Relaxed crystal structures

BaCaSi (Pnma), relaxed in HSE06:
{"group": "Pnma", "cell": {"a": 8.554, "b": 5.078, "c": 9.149}, "sites": [["Ba", "4c", 0.028, 0.25, 0.1772], ["Ca", "4c", 0.142, 0.25, 0.5744], ["Si", "4c", 0.2808, 0.25, 0.8925]]}

CrSi2 (P6222), relaxed in HSE06:
{"group": "P6_222", "cell": {"a": 4.35, "c": 6.28}, "sites": [["Cr", "3c", 0.5, 0, 0], ["Si", "6i", 0.1661, 0.3322, 0]]}
